Relaxed surfaces of SbMg2PLi (Cmcm)

Miller indices refer to the conventional cell with roughly a = 4.2 Å, b = 15.8 Å, c = 6.5 Å. A slab's termination, or an adsorbate's site, needn't be the most stable one. Unless it was free, the lattice is the bulk crystal's, which may come from another functional.

A (110) slab (6 Li, 12 Mg, 6 P and 6 Sb atoms), relaxed in LDA with the first 10 atoms held:
30
Lattice="6.5085 0 0 0 8.1872 0 0 0 26.0809" pbc="T T F"
Li 1.627 0.208 11.212
P 1.627 2.711 11.874
Mg 3.374 4.463 12.338
Mg 6.389 4.463 12.338
Sb 0 7.114 13.04
Sb 3.254 7.114 13.04
Mg 0.12 1.578 13.742
Mg 3.135 1.578 13.742
P 4.881 3.331 14.207
Li 4.881 5.833 14.869
Li 1.627 1.68 7.096
P 1.627 3.911 8.021
Sb 3.407 0.135 8.579
Sb 6.356 0.135 8.579
Mg 0.065 5.615 8.775
Mg 3.19 5.615 8.775
Mg 0.147 2.676 9.697
Mg 3.108 2.676 9.697
P 4.881 4.421 10.245
Li 4.881 7.261 10.774
Li 1.627 6.968 15.307
P 1.627 1.621 15.836
Mg 3.401 3.366 16.384
Mg 6.362 3.366 16.384
Mg 3.319 0.426 17.306
Mg 6.444 0.426 17.306
Sb 0.153 5.906 17.502
Sb 3.101 5.906 17.502
P 4.881 2.13 18.06
Li 4.881 4.361 18.985

A (100) slab (10 Li, 20 Mg, 10 P and 10 Sb atoms), relaxed in LDA with the first 10 atoms held:
50
Lattice="6.5085 0 0 0 15.8289 0 0 0 22.7029" pbc="T T F"
Sb 0 0 11.351
Sb 3.254 0 11.351
Mg 0.12 2.742 11.351
Mg 3.135 2.742 11.351
P 4.881 4.555 11.351
Li 4.881 7.144 11.351
Li 1.627 8.685 11.351
P 1.627 11.273 11.351
Mg 3.374 13.087 11.351
Mg 6.389 13.087 11.351
Sb 0 0 6.667
Sb 3.254 0 6.667
Li 4.881 6.776 7.114
Li 1.627 9.052 7.114
P 4.881 4.396 7.305
P 1.627 11.433 7.305
Mg 3.319 2.553 7.602
Mg 6.444 2.553 7.602
Mg 0.065 13.276 7.602
Mg 3.19 13.276 7.602
Li 1.627 0.501 9.073
Sb 0 7.914 9.054
Sb 3.254 7.914 9.054
Li 4.881 15.327 9.073
P 1.627 3.316 9.339
Mg 3.402 5.14 9.255
Mg 6.361 5.14 9.255
Mg 0.147 10.689 9.255
Mg 3.107 10.689 9.255
P 4.881 12.513 9.339
P 1.627 3.316 13.364
Mg 3.402 5.14 13.447
Mg 6.361 5.14 13.447
Mg 0.147 10.689 13.447
Mg 3.107 10.689 13.447
P 4.881 12.513 13.364
Li 1.627 0.501 13.63
Sb 0 7.914 13.649
Sb 3.254 7.914 13.649
Li 4.881 15.327 13.63
Mg 3.319 2.553 15.101
Mg 6.444 2.553 15.101
Mg 0.065 13.276 15.101
Mg 3.19 13.276 15.101
P 4.881 4.396 15.398
P 1.627 11.433 15.398
Li 4.881 6.776 15.588
Li 1.627 9.052 15.588
Sb 0 0 16.036
Sb 3.254 0 16.036

A (112) slab (10 Li, 20 Mg, 10 P and 10 Sb atoms), relaxed in LDA with the first 14 atoms held:
50
Lattice="8.1872 0 0 -2.1458 10.3937 0 0 0 25.5458" pbc="T T F"
Mg 2.651 0.472 10.769
P 1.638 8.466 10.774
Mg 4.463 2.687 12.24
P 3.331 5.087 12.234
Mg 3.39 7.734 12.427
Li 5.833 5.604 12.649
Sb 7.114 3.159 12.773
Sb 6.041 8.356 12.773
Li 0.208 0.714 12.896
Mg 0.505 8.978 13.119
P 2.711 1.231 13.311
Mg 1.578 3.631 13.306
Mg 3.39 5.846 14.777
P 2.258 8.246 14.772
P 3.249 9.276 7.196
Mg 4.327 7.068 7.433
Mg 5.662 1.291 7.498
Li 5.792 9.48 7.517
Sb 0.156 1.79 7.613
Sb -1.147 6.947 7.648
Li 0.248 4.65 7.728
Mg 1.431 7.863 8.135
P 2.65 5.447 8.271
Mg 2.464 2.958 8.357
P 4.379 2.001 9.636
Mg 3.397 9.813 9.669
Mg 4.427 4.677 9.896
Li 6.899 2.608 9.987
Sb -0.003 0.179 10.141
Sb -1.101 5.342 10.138
Li -0.892 8.078 10.243
Mg 1.59 5.895 10.559
Mg 4.451 0.423 14.986
Li 4.788 8.634 15.303
Sb 7.143 0.976 15.408
Sb 6.045 6.139 15.405
Li 7.33 3.71 15.559
Mg 1.615 1.641 15.65
P 1.662 4.318 15.91
Mg 0.499 6.898 15.876
Mg 3.578 3.36 17.189
P 3.392 0.871 17.275
Mg 2.465 8.848 17.411
Li 5.793 1.668 17.818
Sb 5.886 4.528 17.933
Sb 5.042 9.765 17.898
Mg 0.379 5.027 18.048
Li 6.291 7.232 18.028
Mg -0.431 9.644 18.112
P 0.647 7.436 18.349

A (111) slab (12 Li, 24 Mg, 12 P and 12 Sb atoms), relaxed in LDA with the first 22 atoms held:
60
Lattice="8.1872 0 0 -2.1458 15.3334 0 0 0 24.6392" pbc="T T F"
Sb 7.114 4.904 10.6
Sb 6.041 12.571 10.6
Mg 1.578 5.377 11.132
Mg 0.505 13.043 11.132
Li -0.864 7.46 11.627
Li -1.937 15.127 11.627
Mg 4.463 1.872 11.66
Mg 3.39 9.539 11.66
P 2.711 0.144 12.19
P 1.638 7.81 12.19
Sb 7.114 2.141 12.32
Sb 6.041 9.808 12.32
P 3.331 4.139 12.45
P 2.258 11.806 12.45
Mg 1.578 2.411 12.979
Li 5.833 4.489 13.012
Mg 0.505 10.077 12.979
Li 4.76 12.156 13.012
Mg 3.39 6.573 13.507
Mg 2.318 14.239 13.507
Sb 6.041 7.045 14.039
Sb 4.968 14.712 14.039
Sb -0.329 3.291 7.767
Li 0.496 6.012 7.982
Mg 2.396 3.552 8.18
Sb -0.701 8.482 8.179
Li -0.909 13.375 8.264
Mg 1.065 10.747 8.374
Sb -0.076 0.553 8.5
Mg 3.226 15.235 8.483
Mg 4.724 7.739 8.639
P 2.891 5.933 8.84
P 1.505 13.376 8.764
P 4.208 2.084 9.085
P 3.318 9.815 9.093
Li 5.825 10.169 9.496
Mg 2.516 0.331 9.625
Mg 1.634 8.034 9.638
Li 6.519 2.254 9.774
Mg 4.433 4.5 10.137
Mg 3.338 12.149 10.079
Mg -0.538 15.116 14.503
Mg 0.557 7.467 14.56
Li 7.71 2.029 14.865
Mg 3.525 3.952 15.014
Mg 2.262 11.582 15.001
Li 6.258 9.447 15.144
P 0.578 9.801 15.546
P 1.834 2.198 15.554
P 1.005 13.683 15.8
P 2.391 6.24 15.875
Mg -0.829 11.877 16
Sb 6.118 3.73 16.139
Mg 0.67 4.381 16.157
Mg 2.83 8.869 16.266
Li 4.804 6.241 16.375
Mg 3.645 0.73 16.459
Sb 4.597 11.134 16.46
Li 3.399 13.604 16.658
Sb 6.371 0.992 16.872
